Relaxed structures: P63/mmc Os(0001) on Pm-3m ZrRu(111)

3 cells of Os(0001) on 1 of ZrRu(111), with [01-10] along [10-1]; the film is strained by −2.6% and −2.6% in the plane and +1.3% along its normal. The learned potential PET-MAD placed the film on the substrate, for up to three pairs of terminations. DFT then relaxed up to 6 Å on each side of the interface, with the rest of the substrate held and the rest of the film rigid, and the same atoms of each slab alone.

The interface (Os18Ru7Zr7), relaxed in r2SCAN+rVV10:
32
Lattice="4.602 0 0 -2.301 3.9854 0 0 0 38.4" pbc="T T F"
Zr 0.001 2.656 6.804
Ru 2.299 1.324 7.749
Zr 2.3 3.983 8.497
Ru -0.002 2.654 9.471
Zr 2.3 1.328 10.426
Ru 2.3 3.984 11.371
Zr 0 2.657 12.323
Ru 2.301 1.328 13.262
Zr 0.003 0.004 14.234
Ru 0.009 2.665 15.106
Zr 2.303 1.338 16.074
Ru 0.008 0.02 16.927
Zr 0.04 2.68 18.114
Ru 2.385 1.384 18.639
Os 1.259 0.59 20.803
Os -1.015 1.927 20.844
Os 1.275 3.265 20.751
Os 2.038 1.935 22.935
Os -0.25 3.269 22.933
Os -0.26 0.6 22.963
Os 1.279 0.605 25.11
Os -1.023 1.936 25.114
Os 1.28 3.264 25.112
Os -0.257 0.604 27.335
Os 2.044 1.933 27.335
Os -0.257 3.261 27.335
Os 1.277 0.605 29.54
Os -1.024 1.933 29.54
Os 1.277 3.262 29.54
Os -0.255 0.606 31.657
Os 2.046 1.934 31.657
Os -0.255 3.263 31.657

The strained slab of P63/mmc Os(0001) alone (Os18), relaxed in r2SCAN+rVV10:
18
Lattice="4.602 0 0 -2.301 3.9854 0 0 0 24" pbc="T T F"
Os 1.28 0.638 6.574
Os -1.021 1.966 6.574
Os 1.28 3.295 6.574
Os -0.255 0.635 8.682
Os 2.046 1.963 8.682
Os -0.255 3.292 8.682
Os 1.279 0.635 10.861
Os -1.022 1.964 10.861
Os 1.279 3.292 10.861
Os -0.256 0.634 13.089
Os 2.045 1.963 13.089
Os -0.256 3.291 13.089
Os 1.279 0.635 15.294
Os -1.022 1.964 15.294
Os 1.279 3.292 15.294
Os -0.254 0.636 17.411
Os 2.047 1.965 17.411
Os -0.254 3.293 17.411

The interface (Os18Ru7Zr7), relaxed in r2SCAN+rVV10:
32
Lattice="4.602 0 0 -2.301 3.9854 0 0 0 38.4" pbc="T T F"
Ru 2.299 1.32 6.864
Zr 2.302 3.979 7.428
Ru -0.001 2.655 8.45
Zr 2.302 1.326 9.325
Ru 2.3 3.983 10.263
Zr 0.001 2.657 11.196
Ru 2.301 1.328 12.158
Zr 0 0 13.097
Ru 0.001 2.658 14.034
Zr 2.305 1.328 14.975
Ru -2.295 3.982 15.845
Zr 0.006 2.654 16.865
Ru 2.31 1.321 17.843
Zr -2.289 3.981 18.546
Os 1.593 0.011 20.684
Os 3.807 1.374 20.68
Os 1.523 2.608 20.682
Os 0.008 0.004 22.803
Os 2.311 1.33 22.836
Os 0.007 2.661 22.836
Os 1.541 0.004 24.999
Os -0.757 1.331 25.001
Os 1.543 2.661 24.996
Os 0.008 0.001 27.218
Os 2.309 1.33 27.218
Os 0.008 2.658 27.218
Os 1.542 0.002 29.423
Os -0.758 1.331 29.423
Os 1.542 2.659 29.423
Os 0.01 0.003 31.54
Os 2.311 1.332 31.54
Os 0.01 2.66 31.54
